Relaxed surfaces of HfTe (R-3m)

Miller indices refer to the conventional cell with roughly a = 3.6 Å, c = 28.7 Å. A slab's termination, or an adsorbate's site, needn't be the most stable one. Unless it was free, the lattice is the bulk crystal's, which may come from another functional.

A (0001) slab (4 Hf and 4 Te atoms, net moment 2 μB), relaxed in r2SCAN+rVV10:
8
Lattice="3.7359 0 0 -1.8679 3.2354 0 0 0 30.3769" pbc="T T F"
Te 0 0 7.444
Hf 1.868 1.078 9.28
Hf 0 2.157 11.706
Te 0 0 13.533
Te 0 2.157 16.844
Hf 0 0 18.67
Hf 1.868 1.078 21.096
Te 0 2.157 22.933

A (01-15) slab (8 Hf and 8 Te atoms), relaxed in r2SCAN+rVV10 with the first 4 atoms held:
16
Lattice="3.7359 0 0 1.8679 10.7633 0 0 0 26.4803" pbc="T T F"
Te 3.736 2.986 13.122
Hf 1.868 5.102 13.1
Hf 3.736 7.738 13.38
Te 1.868 9.853 13.359
Te 3.736 5.955 7.14
Hf 1.868 7.731 8.093
Te 3.736 9.913 8.802
Te 1.868 4.275 10.214
Hf 3.736 6.372 10.54
Hf 1.868 8.849 10.841
Hf 3.736 3.99 15.639
Hf 1.868 6.468 15.94
Te 3.736 8.565 16.266
Te 1.868 2.927 17.678
Hf 3.736 5.108 18.387
Te 1.868 6.884 19.34

A (1 0 -1 10) slab (12 Hf and 12 Te atoms, net moment 2.6 μB), relaxed in r2SCAN+rVV10 with the first 12 atoms held:
24
Lattice="3.7359 0 0 0 14.2506 0 0 0 32.2765" pbc="T T F"
Hf 1.868 1.388 13.812
Te 1.868 4.21 13.845
Te 1.868 9.601 14.202
Hf 1.868 12.423 14.235
Hf 0 3.836 15.927
Te 0 6.658 15.959
Hf 0 0.621 16.35
Te 0 12.049 16.317
Hf 1.868 6.285 18.042
Te 1.868 9.106 18.074
Te 1.868 0.247 18.432
Hf 1.868 3.069 18.465
Te 1.868 13.995 9.47
Te 0 9.329 9.666
Hf 1.868 11.428 10.208
Te 0 1.996 11.709
Hf 0 13.438 11.892
Hf 0 10.417 12.344
Hf 0 8.29 19.932
Hf 0 5.269 20.384
Te 0 2.461 20.567
Hf 1.868 7.279 22.068
Te 0 9.378 22.61
Te 1.868 4.712 22.807
